Relaxed structures from a DFT study of S substituting for Al at the coincidence interface of Al3Sc(111) with O-terminated α-quartz SiO2(0001)

They can include metastable forms and reference structures, such as a clean host or a free molecule. Learned potentials proposed many of the starting structures, and made any amorphous part.

A periodic cell (Al59O48SSc20Si20), relaxed in r2SCAN with the first 24 atoms held:
148
Lattice="8.6688 5.0049 0 -8.6688 5.0049 0 -0.9895 0.6145 26.0755" pbc="T T T"
Si -1.861 3.516 21.544
Si -6.321 6.066 21.567
Si 2.376 6.011 21.687
Si -1.43 8.113 21.749
O 2.099 2.583 21.96
O -2.145 4.993 22.058
O 1.904 7.372 22.425
O -1.345 9.436 22.685
O -1.459 2.54 22.798
O 2.559 5.065 23.048
O -6.461 5.19 22.994
O -0.917 7.055 22.97
Al 2.22 3.282 23.623
Al -2.137 5.674 23.707
Al 2.312 8.431 23.849
Sc 6.624 5.895 24.072
Al -0.446 3.307 24.202
Sc 0.767 5.935 24.161
Al -0.732 8.459 24.285
Al -3.807 3.241 24.42
Al 3.835 5.717 24.376
Sc -4.898 5.806 24.434
Al -7.719 5.936 24.428
Al -3.647 8.241 24.405
Sc -1.083 3.578 0.401
Al 3.312 6.009 0.433
Sc 1.808 8.467 0.44
Al 0.337 1.046 0.515
Al 1.831 3.573 0.502
Al 0.356 6.023 0.5
Al -1.12 8.554 0.481
Al -3.973 3.524 0.635
Al -5.42 5.992 0.59
Al 6.172 6.008 0.576
Al -2.541 6.053 0.621
Sc 4.667 3.485 0.654
Al -1.082 1.846 2.872
Sc 1.803 1.841 2.892
Al -5.44 4.322 2.896
Al -2.522 4.317 2.898
Al 0.349 4.34 2.866
Al 3.221 4.347 2.911
Al 6.138 4.342 2.938
Al -3.977 6.828 2.944
Al 1.797 6.834 2.877
Sc 4.68 6.817 2.913
Sc -1.084 6.856 2.882
Al 0.354 9.352 2.872
Al 0.348 2.662 5.247
Al -6.876 5.149 5.24
Al -1.099 5.16 5.248
Al 0.351 7.659 5.237
Al -2.539 2.652 5.256
Al 3.239 2.654 5.277
Sc -3.987 5.136 5.254
Sc 1.792 5.166 5.277
Al 4.682 5.151 5.287
Sc 7.575 5.159 5.262
Al 3.25 7.644 5.273
Al -2.539 7.651 5.277
Al 0.334 0.966 7.598
Sc -1.103 3.487 7.598
Al 1.776 3.507 7.625
Al -5.435 5.958 7.589
Al -2.564 5.951 7.596
Al 0.324 5.981 7.637
Al 6.087 5.999 7.622
Sc 1.788 8.443 7.597
Al -1.097 8.481 7.616
Al -3.997 3.474 7.656
Sc 4.672 3.461 7.69
Al 3.251 5.978 7.689
Al -1.111 1.763 9.917
Sc 1.778 1.862 9.883
Al -5.488 4.266 9.924
Al -4.051 6.645 9.932
Sc -1.173 6.808 9.925
Al 0.395 9.36 9.94
Al 6.237 4.38 9.955
Al -2.478 4.228 10.099
Al 0.298 4.32 10.094
Sc 4.65 6.798 10.104
Al 3.224 4.321 10.175
Al 1.681 6.74 10.223
Al -6.945 5.391 12.13
S -1.881 8.165 12.061
Al 2.376 2.996 12.342
Sc -4.065 4.703 12.415
Al 4.933 4.48 12.466
Al 2.427 7.956 12.455
Al -0.033 6.801 12.599
Sc -0.583 2.097 12.674
O -4.715 2.889 13.438
O 3.872 3.254 13.441
O 0.999 3.398 13.443
O -8.42 5.393 13.414
O 5.568 5.793 13.518
O -3.379 5.963 13.701
O 1.021 7.918 13.747
O -0.422 5.592 13.765
Si 4.602 6.743 14.403
Si 0.222 4.359 14.508
Si -4.245 7.047 14.457
Si 0.332 9.21 14.534
O -0.939 3.267 14.977
O 3.429 5.797 15.003
O -5.541 6.296 15.085
O -1.061 8.648 15.092
O -3.319 2.518 15.609
O -3.478 7.792 15.656
O 1.108 4.796 15.772
O -7.571 4.854 15.804
Si -1.971 3.118 16.259
Si 2.498 5.447 16.28
Si -2.09 8.288 16.282
Si -6.226 5.58 16.351
O -2.147 4.567 16.941
O -5.41 4.351 17.032
O 2.224 6.846 17.035
O 6.262 4.638 17.091
O 3.17 4.323 17.226
O -1.505 7.129 17.241
O -1.421 2.067 17.357
O -6.42 6.754 17.442
Si 2.84 8.057 17.913
Si -1.701 5.717 18.007
Si 6.964 5.663 18.117
Si 2.783 3.083 18.204
O 4.183 7.533 18.626
O -0.305 10.038 18.581
O -0.278 5.346 18.661
O 1.736 8.432 19.019
O 1.563 3.535 19.13
O -4.577 7.765 19.091
O -2.831 5.833 19.159
O 5.986 5.831 19.397
Si 0.566 9.292 19.711
Si 0.432 4.439 19.8
Si 4.825 6.825 19.923
Si -3.759 6.78 20.093
O -0.672 3.467 20.447
O -0.364 8.265 20.545
O -7.445 5.443 20.607
O 3.682 6.019 20.751
O -3.214 2.923 20.884
O 1.104 5.424 20.894
O -4.833 5.878 20.918
O -2.843 7.692 21.089

A slab (Al59O48SSc20Si20, net moment 1.6 μB), relaxed in r2SCAN with the first 24 atoms held:
148
Lattice="8.6688 5.0049 0 -8.6688 5.0049 0 0 0 38.53" pbc="T T F"
Si -1.861 3.516 15.063
Si -6.321 6.066 15.087
Si 2.376 6.011 15.206
Si -1.43 8.113 15.268
O 2.099 2.583 15.479
O -2.145 4.993 15.578
O 1.904 7.372 15.944
O 7.324 4.431 16.205
O -1.459 2.54 16.318
O -6.461 5.19 16.513
O -0.917 7.055 16.489
O 2.559 5.065 16.567
Al 2.22 3.282 17.142
Al -2.137 5.674 17.226
Al 2.312 8.431 17.369
Sc 6.624 5.895 17.591
Al -0.446 3.307 17.721
Sc 0.767 5.935 17.681
Al -0.732 8.459 17.805
Al 0.95 0.931 17.948
Al -3.807 3.241 17.94
Al 5.022 3.236 17.925
Al 3.835 5.717 17.895
Sc -4.898 5.806 17.953
O -3.625 6.891 6.498
O 5.612 6.522 6.592
O 0.319 4.586 6.687
O 1.13 9.074 6.747
O 3.016 3.186 7.56
O 6.409 5.556 7.609
O 1.833 8.016 7.744
Si -4.37 7.159 7.884
O 1.748 2.62 8.005
Si 0.679 3.915 8.088
Si 5.177 6.473 8.149
Si 0.674 9.012 8.297
O 3.817 5.803 8.624
O -4.994 5.879 8.665
O -0.74 8.433 8.748
O -0.551 3.214 8.884
O -3.351 7.868 8.943
O 1.303 5.028 9.097
O -3.14 2.673 9.158
O -7.522 5.138 9.351
Si 2.666 5.577 9.722
Si -2.022 8.302 9.71
Si -6.055 5.649 9.84
Si -1.787 3.174 9.891
O 2.302 6.988 10.438
O -2.107 4.619 10.54
O 6.356 4.719 10.456
O 2.458 1.957 10.777
O -5.456 4.479 10.8
O 3.226 4.53 10.847
O -1.647 7.219 10.862
O -1.45 2.135 11.103
Si 2.853 8.082 11.474
Si 6.971 5.641 11.629
Si -1.724 5.784 11.573
Si 2.835 3.216 11.694
O 8.357 4.976 12.12
O 4.175 7.495 12.187
O -0.291 5.448 12.253
O 1.541 3.552 12.6
O 1.725 8.307 12.62
O 4.068 2.843 12.694
O -2.841 5.861 12.759
O 5.951 5.702 12.913
Si 0.579 9.247 13.228
Si 0.432 4.46 13.298
Si 4.848 6.76 13.435
Si -3.778 6.828 13.635
O -0.648 3.488 14
O -7.425 5.407 14.133
O -0.359 8.246 14.097
O 3.714 5.997 14.337
O -3.177 2.854 14.413
O 1.113 5.4 14.446
O -4.817 5.903 14.5
O -2.872 7.713 14.687
Sc -2.071 4.224 19.993
Al 2.33 6.654 20.022
Sc 0.824 9.114 20.046
Al -0.653 1.691 20.105
Al 0.843 4.216 20.103
Al 6.562 4.192 20.079
Al -0.625 6.666 20.104
Al 2.266 1.637 20.179
Al -4.956 4.169 20.237
Al -3.534 6.698 20.223
Al 5.186 6.651 20.174
Sc 3.681 4.128 20.251
Al -2.07 2.506 22.464
Sc 0.82 2.507 22.485
Al 3.71 2.483 22.539
Al -6.421 4.988 22.502
Al -3.512 4.982 22.5
Al -0.634 5.008 22.455
Al 2.237 5.012 22.5
Al 5.152 5.012 22.533
Al 8.044 5.011 22.473
Sc -2.068 7.525 22.489
Al 0.812 7.503 22.476
Sc 3.691 7.483 22.512
Al 0.813 0.825 24.843
Al -0.627 3.337 24.842
Al -2.071 5.844 24.842
Al -3.534 3.332 24.85
Al 2.252 3.342 24.871
Al 5.151 3.338 24.866
Sc -4.973 5.835 24.865
Sc 0.813 5.846 24.853
Al 3.699 5.845 24.881
Sc 6.595 5.838 24.859
Al -0.621 8.346 24.851
Al 2.259 8.332 24.879
Sc -2.073 4.171 27.144
Al -0.641 1.678 27.22
Al 2.254 1.659 27.228
Al -4.975 4.164 27.226
Sc 3.687 4.161 27.23
Al 6.586 4.19 27.243
Al -3.523 6.666 27.204
Al -0.634 6.672 27.228
Al 5.118 6.681 27.228
Sc 0.8 9.177 27.235
Al 0.812 4.213 27.268
Al 2.259 6.681 27.282
Al -2.048 2.545 29.51
Al -3.464 5.012 29.468
Al 3.736 2.433 29.562
Sc 0.816 2.511 29.567
Al -6.462 4.982 29.624
Al -0.634 5.024 29.637
Al 5.05 5.011 29.611
Sc -2.098 7.524 29.569
Al 8.006 5.063 29.652
Al 0.773 7.416 29.743
Sc 3.735 7.556 29.748
Al 2.222 4.996 29.8
Al 2.434 3.054 31.891
Al 5.064 3.467 31.926
Sc -4.768 5.529 31.871
Sc 6.174 6.194 31.895
Al 1.899 8.417 31.926
Al 0.799 0.84 32.013
Al -0.825 8.652 31.995
S -4.564 2.984 32.47

A slab (Al59O48SSc20Si20, net moment 1.6 μB), relaxed in r2SCAN with the first 24 atoms held:
148
Lattice="8.6688 5.0049 0 -8.6688 5.0049 0 0 0 38.53" pbc="T T F"
Si -1.861 3.516 15.063
Si -6.321 6.066 15.087
Si 2.376 6.011 15.206
Si -1.43 8.113 15.268
O 2.099 2.583 15.479
O -2.145 4.993 15.578
O 1.904 7.372 15.944
O 7.324 4.431 16.205
O -1.459 2.54 16.318
O -6.461 5.19 16.513
O -0.917 7.055 16.489
O 2.559 5.065 16.567
Al 2.22 3.282 17.142
Al -2.137 5.674 17.226
Al 2.312 8.431 17.369
Sc 6.624 5.895 17.591
Al -0.446 3.307 17.721
Sc 0.767 5.935 17.681
Al -0.732 8.459 17.805
Al 0.95 0.931 17.948
Al -3.807 3.241 17.94
Al 5.022 3.236 17.925
Al 3.835 5.717 17.895
Sc -4.898 5.806 17.953
O -3.623 6.889 6.498
O 5.613 6.522 6.591
O 0.319 4.588 6.687
O 1.13 9.073 6.746
O 3.015 3.186 7.557
O 6.409 5.556 7.609
O 1.833 8.015 7.744
Si -4.37 7.159 7.884
O 1.748 2.62 8.003
Si 0.679 3.915 8.087
Si 5.178 6.473 8.148
Si 0.673 9.011 8.296
O 3.817 5.803 8.623
O -4.995 5.879 8.665
O -0.741 8.432 8.748
O -0.551 3.215 8.882
O -3.351 7.869 8.943
O 1.305 5.028 9.096
O -3.139 2.672 9.157
O -7.523 5.138 9.35
Si 2.667 5.577 9.721
Si -2.022 8.302 9.71
Si -6.056 5.649 9.839
Si -1.786 3.174 9.89
O 2.303 6.988 10.438
O -2.106 4.619 10.539
O 6.356 4.72 10.456
O 2.457 1.957 10.777
O -5.457 4.479 10.799
O 3.226 4.53 10.846
O -1.649 7.219 10.863
O -1.449 2.135 11.102
Si 2.853 8.082 11.473
Si 6.972 5.641 11.628
Si -1.724 5.784 11.573
Si 2.835 3.216 11.694
O 8.357 4.976 12.12
O 4.176 7.496 12.188
O -0.291 5.449 12.253
O 1.541 3.553 12.6
O 1.725 8.306 12.619
O 4.067 2.842 12.693
O -2.841 5.86 12.759
O 5.951 5.703 12.912
Si 0.579 9.247 13.227
Si 0.431 4.46 13.298
Si 4.848 6.761 13.435
Si -3.779 6.827 13.635
O -0.648 3.489 14
O -7.425 5.407 14.133
O -0.358 8.246 14.097
O 3.714 5.997 14.336
O -3.177 2.854 14.414
O 1.112 5.4 14.446
O -4.817 5.903 14.5
O -2.871 7.712 14.686
Sc -2.069 4.224 19.993
Al 2.33 6.654 20.021
Sc 0.826 9.114 20.045
Al -0.65 1.692 20.107
Al 0.844 4.218 20.101
Al 6.565 4.191 20.079
Al -0.626 6.668 20.103
Al 2.266 1.638 20.179
Sc 3.682 4.129 20.25
Al -4.954 4.172 20.24
Al -3.531 6.698 20.224
Al 5.188 6.651 20.173
Al -2.068 2.511 22.465
Sc 0.82 2.509 22.484
Al 3.712 2.48 22.538
Al -6.42 4.992 22.502
Al -3.506 4.986 22.508
Al -0.637 5.009 22.46
Al 2.237 5.013 22.495
Al 5.159 5.011 22.527
Al 8.049 5.011 22.477
Sc -2.062 7.524 22.493
Al 0.812 7.506 22.473
Sc 3.695 7.485 22.508
Al 0.807 0.834 24.846
Sc 0.811 5.85 24.848
Al -3.514 3.346 24.854
Al -0.638 3.345 24.852
Al 2.244 3.339 24.857
Al 5.164 3.333 24.866
Sc -4.97 5.838 24.876
Al 3.705 5.847 24.86
Sc 6.599 5.844 24.851
Al -2.072 5.853 24.868
Al -0.629 8.346 24.863
Al 2.248 8.348 24.858
Al -0.652 1.664 27.24
Al 2.258 1.677 27.231
Al -4.96 4.199 27.239
Sc -2.084 4.168 27.205
Al 0.783 4.205 27.234
Sc 3.679 4.184 27.171
Al 6.599 4.159 27.23
Al -3.505 6.69 27.238
Al 2.243 6.684 27.224
Al 5.165 6.669 27.225
Sc 0.822 9.188 27.231
Al -0.64 6.681 27.272
Sc 0.797 2.494 29.546
Al 3.681 2.558 29.527
Al 5.062 5.022 29.516
Sc 3.744 7.539 29.549
Al -3.465 5.023 29.611
Al 2.155 5.043 29.592
Al -2.06 2.499 29.68
Al -6.385 5.014 29.663
Al -0.625 5.024 29.677
Al 8.046 5.017 29.651
Al 0.85 7.476 29.692
Sc -2.116 7.575 29.773
Al 2.379 3.453 31.817
Sc 6.335 5.34 31.939
Al 3.326 5.934 31.879
Sc -4.626 6.149 31.903
Al -0.202 8.395 31.949
Al 0.949 0.847 32.006
Al 2.433 8.539 32.001
S -2.352 7.856 32.495

A slab (Al59O48SSc20Si20, net moment 1.6 μB), relaxed in r2SCAN with the first 24 atoms held:
148
Lattice="8.6688 5.0049 0 -8.6688 5.0049 0 0 0 38.53" pbc="T T F"
Si -1.861 3.516 15.063
Si -6.321 6.066 15.087
Si 2.376 6.011 15.206
Si -1.43 8.113 15.268
O 2.099 2.583 15.479
O -2.145 4.993 15.578
O 1.904 7.372 15.944
O 7.324 4.431 16.205
O -1.459 2.54 16.318
O -6.461 5.19 16.513
O -0.917 7.055 16.489
O 2.559 5.065 16.567
Al 2.22 3.282 17.142
Al -2.137 5.674 17.226
Al 2.312 8.431 17.369
Sc 6.624 5.895 17.591
Al -0.446 3.307 17.721
Sc 0.767 5.935 17.681
Al -0.732 8.459 17.805
Al 0.95 0.931 17.948
Al -3.807 3.241 17.94
Al 5.022 3.236 17.925
Al 3.835 5.717 17.895
Sc -4.898 5.806 17.953
O -3.619 6.888 6.5
O 5.616 6.52 6.591
O 0.319 4.587 6.686
O 1.128 9.075 6.746
O 3.017 3.185 7.555
O 6.412 5.556 7.609
O 1.832 8.016 7.742
Si -4.369 7.158 7.884
O 1.75 2.62 8.003
Si 0.68 3.916 8.086
Si 5.18 6.472 8.148
Si 0.673 9.012 8.296
O 3.819 5.802 8.624
O -4.994 5.879 8.665
O -0.74 8.431 8.749
O -0.549 3.216 8.883
O -3.351 7.869 8.943
O 1.306 5.029 9.094
O -3.137 2.673 9.156
O -7.522 5.138 9.35
Si 2.668 5.578 9.721
Si -2.022 8.302 9.711
Si -6.056 5.65 9.839
Si -1.785 3.174 9.89
O 2.305 6.989 10.436
O -2.106 4.62 10.539
O 6.356 4.72 10.456
O 2.458 1.958 10.776
O -5.456 4.48 10.8
O 3.226 4.531 10.847
O -1.649 7.219 10.864
O -1.449 2.135 11.102
Si 2.853 8.083 11.473
Si 6.972 5.642 11.628
Si -1.724 5.784 11.573
Si 2.835 3.216 11.694
O 8.357 4.976 12.121
O 4.175 7.496 12.188
O -0.291 5.449 12.254
O 1.541 3.552 12.599
O 1.724 8.306 12.618
O 4.067 2.843 12.693
O -2.842 5.86 12.759
O 5.951 5.703 12.912
Si 0.579 9.247 13.227
Si 0.431 4.46 13.298
Si 4.847 6.761 13.435
Si -3.779 6.827 13.635
O -0.648 3.488 14
O -7.425 5.407 14.133
O -0.358 8.246 14.097
O 3.714 5.997 14.337
O -3.177 2.854 14.414
O 1.112 5.4 14.446
O -4.817 5.903 14.5
O -2.871 7.712 14.686
Sc -2.068 4.223 19.994
Al 2.331 6.653 20.022
Sc 0.825 9.112 20.043
Al -0.651 1.691 20.108
Al 0.844 4.216 20.103
Al 6.563 4.192 20.081
Al -0.625 6.665 20.104
Al 2.266 1.634 20.182
Al -4.954 4.17 20.238
Al 5.189 6.649 20.175
Al -3.531 6.697 20.223
Sc 3.682 4.126 20.252
Al -2.068 2.506 22.468
Sc 0.821 2.507 22.492
Al 3.711 2.477 22.537
Al -6.421 4.989 22.501
Al -3.507 4.98 22.503
Al -0.634 5.004 22.46
Al 2.238 5.011 22.498
Al 5.155 5.01 22.531
Al 8.044 5.013 22.473
Sc -2.064 7.523 22.49
Al 0.813 7.501 22.469
Sc 3.696 7.482 22.513
Sc 0.811 5.845 24.846
Al -0.618 8.349 24.845
Al 0.813 0.843 24.855
Al -3.518 3.338 24.858
Al -0.627 3.336 24.865
Al 2.244 3.334 24.872
Al 5.156 3.332 24.864
Sc -4.969 5.829 24.865
Al -2.071 5.839 24.855
Al 3.703 5.847 24.869
Sc 6.598 5.842 24.86
Al 2.256 8.341 24.86
Al 2.234 1.683 27.234
Al -4.972 4.199 27.249
Sc -2.09 4.172 27.197
Sc 3.697 4.181 27.205
Al 6.605 4.181 27.222
Al -3.525 6.662 27.214
Al -0.626 6.659 27.245
Al 2.248 6.688 27.219
Al 5.159 6.679 27.233
Sc 0.816 9.182 27.211
Al -0.623 1.687 27.272
Al 0.797 4.17 27.26
Al 3.753 2.526 29.47
Al -2.037 2.556 29.626
Al -6.446 4.98 29.638
Al -0.626 5.029 29.636
Al 5.135 5.029 29.571
Al 8.065 5.005 29.6
Al 2.217 5.069 29.555
Sc -2.121 7.52 29.575
Sc 3.722 7.523 29.588
Al -3.499 5.001 29.673
Al 0.78 7.458 29.681
Sc 0.865 2.512 29.767
S 2.433 3.639 31.67
Al -0.603 8.368 31.84
Al 3.668 5.717 31.856
Sc 6.586 5.86 31.895
Sc -5.18 6.144 31.893
Al 2.181 8.3 31.892
Al 5.176 3.42 32.002
Al 0.741 0.541 32.135

A slab (Al59O48SSc20Si20), relaxed in r2SCAN with the first 24 atoms held:
148
Lattice="8.6688 5.0049 0 -8.6688 5.0049 0 0 0 38.53" pbc="T T F"
Si -1.861 3.516 15.063
Si -6.321 6.066 15.087
Si 2.376 6.011 15.206
Si -1.43 8.113 15.268
O 2.099 2.583 15.479
O -2.145 4.993 15.578
O 1.904 7.372 15.944
O 7.324 4.431 16.205
O -1.459 2.54 16.318
O -6.461 5.19 16.513
O -0.917 7.055 16.489
O 2.559 5.065 16.567
Al 2.22 3.282 17.142
Al -2.137 5.674 17.226
Al 2.312 8.431 17.369
Sc 6.624 5.895 17.591
Al -0.446 3.307 17.721
Sc 0.767 5.935 17.681
Al -0.732 8.459 17.805
Al 0.95 0.931 17.948
Al -3.807 3.241 17.94
Al 5.022 3.236 17.925
Al 3.835 5.717 17.895
Sc -4.898 5.806 17.953
O 5.628 6.463 6.471
O 0.965 9.2 6.678
S -1.342 6.134 6.822
O -0.483 4.651 7.047
O -3.074 6.2 6.951
O 3.291 3.13 7.383
O 6.469 5.46 7.412
O 1.819 2.811 7.512
O 1.684 8.064 7.573
Si -4.193 6.985 7.922
Si 0.69 4.003 8.051
Si 5.366 6.464 8.071
Si 0.632 9.097 8.261
O -5.001 5.811 8.654
O 4.018 5.894 8.677
O 1.506 5.178 8.776
O -0.774 8.577 8.775
O -2.794 2.688 8.96
O -3.344 7.901 8.951
O -0.171 3.161 9.14
O -7.49 5.174 9.315
Si 2.767 5.643 9.653
Si -2.022 8.331 9.754
Si -1.585 3.159 9.922
Si -6.04 5.645 9.867
O 2.333 7.037 10.358
O -2.004 4.615 10.484
O 6.315 4.729 10.504
O 2.482 2.008 10.693
O -5.456 4.497 10.842
O 3.177 4.555 10.785
O -1.611 7.209 10.836
O -1.435 2.117 11.148
Si 2.861 8.071 11.481
Si -1.695 5.777 11.566
Si 2.837 3.241 11.667
Si 6.977 5.625 11.682
O 8.368 4.935 12.106
O 4.188 7.45 12.148
O -0.269 5.447 12.244
O 4.09 2.856 12.624
O 1.539 3.545 12.566
O 1.72 8.268 12.604
O -2.859 5.855 12.692
O 5.965 5.697 12.954
Si 0.59 9.222 13.24
Si 0.439 4.449 13.305
Si 4.847 6.762 13.445
Si -3.777 6.833 13.6
O -0.656 3.483 13.976
O -7.409 5.398 14.107
O -0.351 8.229 14.093
O 3.701 6.001 14.309
O -3.181 2.883 14.378
O 1.126 5.395 14.423
O -4.834 5.917 14.435
O -2.852 7.713 14.621
Sc -2.068 4.223 19.991
Al 2.331 6.655 20.019
Sc 0.827 9.114 20.042
Al -0.649 1.692 20.106
Al 0.847 4.215 20.098
Al 6.566 4.192 20.077
Al -0.624 6.668 20.098
Al 2.266 1.638 20.178
Al -4.954 4.169 20.235
Al -3.531 6.698 20.22
Al 5.188 6.65 20.17
Sc 3.684 4.129 20.251
Al -2.066 2.508 22.462
Sc 0.824 2.51 22.483
Al 3.713 2.481 22.539
Al -6.417 4.99 22.5
Al -3.506 4.981 22.501
Al -0.631 5.008 22.455
Al 2.24 5.012 22.498
Al 5.157 5.011 22.529
Al 8.049 5.012 22.469
Sc -2.063 7.525 22.485
Al 0.816 7.505 22.473
Sc 3.697 7.482 22.506
Al 0.814 0.832 24.843
Al -0.626 3.338 24.843
Al -2.068 5.841 24.843
Sc 0.816 5.845 24.848
Sc 6.598 5.84 24.848
Al -0.619 8.346 24.846
Al -3.527 3.332 24.853
Al 2.254 3.34 24.872
Al 5.157 3.335 24.867
Sc -4.966 5.833 24.867
Al 3.703 5.841 24.877
Al 2.262 8.333 24.869
Al -0.636 1.679 27.209
Al 2.255 1.665 27.219
Al -4.968 4.17 27.23
Sc -2.077 4.17 27.168
Sc 3.693 4.162 27.234
Al 6.593 4.183 27.224
Al -3.513 6.663 27.203
Al -0.625 6.667 27.227
Al 5.134 6.676 27.223
Sc 0.811 9.174 27.221
Al 0.812 4.203 27.262
Al 2.263 6.675 27.258
Al -3.462 4.983 29.547
Al 3.736 2.441 29.551
Al -2.066 2.534 29.552
Sc 0.81 2.498 29.57
Al -6.449 4.955 29.618
Al -0.625 5.022 29.64
Al 5.084 5.011 29.617
Al 8.037 5.031 29.572
Sc -2.086 7.518 29.555
Sc 3.724 7.527 29.654
Al 2.217 5.014 29.776
Al 0.803 7.43 29.764
Sc 6.549 5.955 31.844
Al 2.418 3.15 31.866
Al 5.105 3.445 31.9
Sc -4.847 5.702 31.866
Al -0.611 8.536 31.89
Al 0.862 0.767 31.975
Al 2.156 8.398 31.951

A slab (Al59O48SSc20Si20, net moment 1.6 μB), relaxed in r2SCAN with the first 24 atoms held:
148
Lattice="8.6688 5.0049 0 -8.6688 5.0049 0 0 0 38.53" pbc="T T F"
Si -1.861 3.516 15.063
Si -6.321 6.066 15.087
Si 2.376 6.011 15.206
Si -1.43 8.113 15.268
O 2.099 2.583 15.479
O -2.145 4.993 15.578
O 1.904 7.372 15.944
O 7.324 4.431 16.205
O -1.459 2.54 16.318
O -6.461 5.19 16.513
O -0.917 7.055 16.489
O 2.559 5.065 16.567
Al 2.22 3.282 17.142
Al -2.137 5.674 17.226
Al 2.312 8.431 17.369
Sc 6.624 5.895 17.591
Al -0.446 3.307 17.721
Sc 0.767 5.935 17.681
Al -0.732 8.459 17.805
Al 0.95 0.931 17.948
Al -3.807 3.241 17.94
Al 5.022 3.236 17.925
Al 3.835 5.717 17.895
Sc -4.898 5.806 17.953
O -3.621 6.888 6.498
O 5.614 6.521 6.591
O 0.319 4.587 6.687
O 1.132 9.073 6.746
O 3.017 3.185 7.555
O 6.411 5.556 7.608
O 1.835 8.016 7.745
Si -4.369 7.159 7.883
O 1.75 2.62 8.003
Si 0.681 3.915 8.087
Si 5.18 6.473 8.148
Si 0.675 9.012 8.296
O 3.82 5.802 8.625
O -4.993 5.88 8.665
O -0.739 8.433 8.748
O -0.548 3.215 8.885
O -3.35 7.87 8.941
O 1.306 5.028 9.095
O -3.137 2.673 9.155
O -7.522 5.138 9.35
Si 2.668 5.578 9.722
Si -2.021 8.302 9.71
Si -6.055 5.65 9.839
Si -1.785 3.175 9.89
O 2.304 6.989 10.437
O -2.106 4.62 10.539
O 6.357 4.72 10.455
O 2.458 1.959 10.776
O -5.456 4.481 10.8
O 3.227 4.532 10.848
O -1.648 7.22 10.862
O -1.45 2.136 11.103
Si 2.853 8.084 11.473
Si 6.971 5.642 11.628
Si -1.724 5.785 11.573
Si 2.835 3.217 11.694
O 8.357 4.976 12.121
O 4.175 7.497 12.188
O -0.291 5.449 12.253
O 1.541 3.553 12.599
O 1.724 8.306 12.618
O 4.067 2.843 12.694
O -2.841 5.861 12.758
O 5.951 5.702 12.911
Si 0.579 9.247 13.227
Si 0.431 4.46 13.298
Si 4.848 6.761 13.435
Si -3.779 6.827 13.635
O -0.648 3.489 14
O -7.425 5.407 14.133
O -0.358 8.246 14.097
O 3.714 5.998 14.336
O -3.177 2.853 14.414
O 1.112 5.4 14.446
O -4.817 5.903 14.5
O -2.872 7.712 14.687
Sc -2.069 4.225 19.994
Al 2.33 6.654 20.023
Sc 0.826 9.113 20.046
Al -0.651 1.693 20.106
Al 0.844 4.218 20.103
Al 6.564 4.193 20.077
Al -0.624 6.667 20.103
Al 2.267 1.636 20.181
Al -4.955 4.169 20.24
Al -3.532 6.698 20.224
Al 5.189 6.652 20.174
Sc 3.683 4.129 20.255
Al -2.069 2.512 22.465
Sc 0.823 2.511 22.489
Al 3.712 2.481 22.543
Al -6.419 4.991 22.505
Al -3.509 4.983 22.505
Al -0.635 5.009 22.457
Al 2.237 5.014 22.5
Al 5.156 5.013 22.531
Al 8.049 5.015 22.471
Sc -2.066 7.528 22.487
Al 0.814 7.504 22.473
Sc 3.694 7.483 22.516
Al 0.814 0.838 24.848
Al -0.63 3.343 24.849
Al -2.072 5.845 24.849
Sc 0.811 5.849 24.847
Sc 6.602 5.851 24.843
Al -0.619 8.35 24.842
Al -3.532 3.335 24.863
Al 2.248 3.34 24.878
Al 5.155 3.339 24.868
Sc -4.97 5.829 24.877
Al 3.702 5.847 24.882
Al 2.263 8.335 24.876
Al -0.637 1.689 27.225
Al 2.256 1.669 27.237
Sc -2.087 4.181 27.178
Sc 3.695 4.178 27.238
Al 6.607 4.181 27.191
Al -3.531 6.659 27.213
Al -0.615 6.667 27.226
Al 5.132 6.692 27.234
Sc 0.812 9.177 27.216
Al -4.974 4.159 27.268
Al 0.801 4.198 27.254
Al 2.261 6.685 27.268
Al 5.175 4.967 29.495
Sc -2.08 7.518 29.523
Sc 0.83 2.521 29.622
Al 3.737 2.461 29.554
Al -2.056 2.563 29.567
Al -6.463 4.955 29.623
Al -3.487 4.984 29.597
Al 2.152 5.011 29.627
Al 8.052 5.029 29.57
Al -0.642 5.024 29.651
Al 0.787 7.443 29.779
Sc 3.727 7.474 29.762
Sc 6.497 5.945 31.813
Al 5.172 3.239 31.911
Al 2.487 3.334 31.864
Sc -4.976 5.77 31.893
Al -0.646 8.53 31.892
Al 0.765 0.774 32.004
S 4.03 5.381 31.997
Al 2.08 8.459 31.99
